Relaxed point defects in Zr3N2 (R-3c)

Each is one defect in a periodic cell, named by the atoms that it adds and removes. Nearby atoms may have rearranged, and its site needn't be the most stable one. Unless it was free, the lattice is the bulk crystal's, which may come from another functional.

One interstitial He atom (HeN24Zr36), relaxed in r2SCAN with the lattice free:
61
Lattice="8.4658 4.9019 0.0023 -8.4634 4.8978 -0.0095 -2.8146 -1.6417 10.524" pbc="T T T"
N -0.014 3.225 0.027
N 5.608 3.262 0.025
N 2.823 8.157 0.018
Zr 0.904 8.11 1.247
Zr 0.974 1.615 1.269
Zr -1.904 3.201 1.275
Zr 3.713 3.204 1.271
Zr -4.732 4.925 1.258
Zr 0.901 4.921 1.253
Zr 6.538 4.913 1.283
Zr -1.857 6.519 1.267
Zr 3.793 6.509 1.268
N -8.48 4.873 2.481
N -2.834 4.892 2.502
N 2.807 4.909 2.584
N -5.658 6.491 2.638
N -0.045 6.504 2.642
N -2.874 1.619 2.69
Zr 1.859 3.253 3.845
Zr 4.761 4.705 3.805
Zr 1.777 6.515 3.821
Zr -0.959 1.56 3.895
Zr -3.714 3.36 3.872
Zr -6.639 4.857 3.868
Zr -0.99 4.867 3.892
Zr -3.786 6.455 3.892
Zr -0.905 8.196 3.886
He -4.609 1.397 4.447
N -5.645 3.22 5.124
N -0.027 3.231 5.136
N -2.806 8.083 5.129
N -8.47 4.872 5.279
N -2.818 4.877 5.302
Zr -1.921 -0.069 6.51
Zr 0.912 1.642 6.508
Zr -7.493 3.243 6.506
Zr -1.846 3.248 6.529
Zr -4.729 4.829 6.522
Zr -1.916 6.544 6.52
Zr -4.746 1.687 6.646
Zr 3.817 3.239 6.566
Zr 0.895 4.812 6.555
N 2.804 4.865 7.737
N -2.832 1.6 7.773
N 2.815 1.621 7.765
N 0.004 6.497 7.756
N -5.663 3.225 7.945
N 0.009 3.238 7.928
N 5.625 3.261 7.937
Zr -3.807 0.021 9.139
Zr -6.634 1.544 9.132
Zr -9.376 3.187 9.141
Zr 1.932 3.233 9.136
Zr -6.566 4.927 9.147
Zr -1.014 1.598 9.154
Zr -3.754 3.205 9.185
Zr -0.934 4.901 9.171
Zr -3.804 6.506 9.161
N -8.475 4.867 10.369
N -2.84 4.874 10.397
N 2.814 4.874 10.475

O in place of one N atom (N23OZr36), relaxed in r2SCAN:
60
Lattice="2.8232 8.1498 -5.2374 8.4696 1.63 5.2374 8.4696 -1.63 -5.2374" pbc="T T T"
O 11.292 6.521 -7.934
Zr 7.483 6.519 -6.552
Zr 10.304 1.634 -6.548
Zr 10.356 4.917 -6.529
Zr 13.147 6.512 -6.528
N 8.47 4.891 -5.321
N 14.117 4.891 -5.32
N 8.473 1.627 -5.155
N 5.645 6.512 -5.158
N 11.292 6.519 -5.186
N 16.938 6.522 -5.154
Zr 9.465 0.013 -3.945
Zr 6.571 1.586 -3.925
Zr 12.212 1.591 -3.924
Zr 3.747 3.3 -3.925
Zr 9.395 3.299 -3.927
Zr 15.035 3.302 -3.931
Zr 6.637 4.887 -3.929
Zr 12.28 4.89 -3.93
Zr 3.751 6.467 -3.946
Zr 9.389 6.482 -3.929
Zr 15.034 6.485 -3.925
Zr 6.557 8.185 -3.927
Zr 12.213 8.19 -3.931
Zr 17.842 8.189 -3.946
N 5.649 3.259 -2.697
N 11.294 3.263 -2.699
N 16.938 3.261 -2.698
N 8.469 8.15 -2.698
N 14.113 8.153 -2.699
N 5.655 -0.001 -2.536
N 11.287 -0.009 -2.537
N 2.82 4.895 -2.539
N 8.472 4.89 -2.54
N 14.117 4.886 -2.541
Zr 1.904 -0.04 -1.308
Zr 7.546 -0.018 -1.288
Zr 13.191 -0.043 -1.309
Zr 4.73 1.671 -1.307
Zr 10.37 1.667 -1.315
Zr 16.02 1.666 -1.307
Zr 7.479 3.266 -1.306
Zr 13.126 3.256 -1.308
Zr 16.017 4.844 -1.305
Zr 4.727 4.856 -1.315
Zr 10.375 4.85 -1.307
Zr 7.557 6.561 -1.308
Zr 13.197 6.558 -1.313
Zr 10.306 8.153 -1.308
N 2.824 1.637 -0.076
N 8.469 1.632 -0.083
N 14.111 1.627 -0.076
N 11.299 6.518 -0.078
N 5.643 3.263 0.083
N 11.292 3.26 0.08
Zr 6.632 1.628 1.311
Zr 12.281 1.631 1.312
Zr 9.387 3.22 1.308
Zr 9.46 6.527 1.311
N 8.47 1.63 2.696

One interstitial H atom (HN16Zr24), relaxed in r2SCAN with the lattice free:
41
Lattice="5.646 3.2597 -5.2391 0 6.5194 5.2391 11.2919 6.5194 5.2391" pbc="T T T"
N 5.656 3.271 -2.707
H 2.831 1.636 -2.626
N 8.477 4.895 -2.541
Zr 4.732 4.853 -1.317
Zr 7.559 6.565 -1.314
N 2.831 1.636 -0.078
N 5.652 6.524 -0.09
N 11.3 6.527 -0.09
N 8.475 8.156 0.077
N 14.123 8.155 0.065
Zr 0.995 1.637 1.302
Zr 3.75 3.225 1.302
Zr 6.572 4.936 1.302
Zr 3.825 6.525 1.304
Zr 9.464 6.525 1.302
Zr 6.567 8.117 1.305
Zr 12.215 8.109 1.304
Zr 9.394 9.824 1.302
Zr 15.037 9.831 1.304
N 2.835 4.891 2.532
N 8.477 4.895 2.528
N 11.294 9.783 2.532
N 5.66 6.527 2.694
N 14.119 11.419 2.694
Zr 4.667 4.901 3.922
Zr 1.917 6.479 3.923
Zr 7.561 6.486 3.924
Zr 4.74 8.201 3.923
Zr 10.387 8.193 3.922
Zr 7.49 9.785 3.925
Zr 13.129 9.785 3.923
Zr 10.382 11.375 3.925
Zr 13.204 13.086 3.924
N 8.479 8.154 5.149
N 5.654 9.783 5.317
N 11.302 9.786 5.317
Zr 6.641 8.15 6.544
Zr 9.395 9.745 6.541
Zr 12.222 11.458 6.544
N 11.298 13.039 7.933
Zr 10.313 11.413 9.164
